Relaxed surfaces of BaSSe2La4As2 (I4/mmm)

Miller indices refer to the conventional cell with roughly a = 4.3 Å, c = 31.2 Å. A slab's termination, or an adsorbate's site, needn't be the most stable one. Unless it was free, the lattice is the bulk crystal's, which may come from another functional.

A (001) slab with BaS beyond the crystal's formula (As2Ba2La4S2Se2), relaxed in r2SCAN+rVV10:
12
Lattice="4.3608 0 0 0 4.3608 0 0 0 31.2158" pbc="T T F"
Ba 0 0 7.857
S 2.18 2.18 8.054
Se 0 0 11.002
La 2.18 2.18 11.068
As 2.18 2.18 14.037
La 0 0 14.134
La 2.18 2.18 17.082
As 0 0 17.178
La 0 0 20.148
Se 2.18 2.18 20.214
S 0 0 23.162
Ba 2.18 2.18 23.359

A (001) slab with As2Ba3La4S3 beyond the crystal's formula (As8Ba6La16S6Se6), relaxed in r2SCAN+rVV10:
42
Lattice="6.1671 0 0 0 6.1671 0 0 0 46.6316" pbc="T T F"
Ba 3.084 3.084 7.858
S 3.084 0 8.128
S 0 3.084 8.128
Ba 0 0 8.29
Se 3.084 3.084 11.005
La 3.084 0 11.093
La 0 3.084 11.093
As 3.084 0 14.043
As 0 3.084 14.043
La 0 0 14.097
La 3.084 3.084 14.131
La 3.084 0 17.081
La 0 3.084 17.081
As 0 0 17.157
As 3.084 3.084 17.19
La 0 0 20.159
Se 3.084 0 20.154
Se 0 3.084 20.154
La 3.084 3.084 20.172
S 0 0 23.316
Ba 3.084 0 23.316
Ba 0 3.084 23.316
S 3.084 3.084 23.316
La 0 0 26.473
Se 3.084 0 26.477
Se 0 3.084 26.477
La 3.084 3.084 26.46
As 3.084 3.084 29.442
As 0 0 29.474
La 3.084 0 29.55
La 0 3.084 29.55
La 0 0 32.534
La 3.084 3.084 32.501
As 3.084 0 32.588
As 0 3.084 32.588
La 3.084 0 35.538
La 0 3.084 35.538
Se 3.084 3.084 35.627
Ba 0 0 38.342
S 3.084 0 38.503
S 0 3.084 38.503
Ba 3.084 3.084 38.773

A (001) slab with S2 beyond the crystal's formula (As4Ba2La8S4Se4), relaxed in r2SCAN+rVV10:
22
Lattice="6.1671 0 0 0 6.1671 0 0 0 31.2158" pbc="T T F"
Ba 0 0 7.571
S 3.084 0 8.154
S 0 3.084 8.162
La 3.084 0 10.739
La 0 3.084 10.743
Se 0 0 10.974
Se 3.084 3.084 11.081
As 3.084 0 14.018
As 0 3.084 14.048
La 0 0 14.092
La 3.084 3.084 14.091
La 3.084 0 17.125
La 0 3.084 17.124
As 0 0 17.168
As 3.084 3.084 17.198
Se 3.084 0 20.135
Se 0 3.084 20.242
La 0 0 20.473
La 3.084 3.084 20.477
S 0 0 23.054
S 3.084 3.084 23.062
Ba 0 3.084 23.645
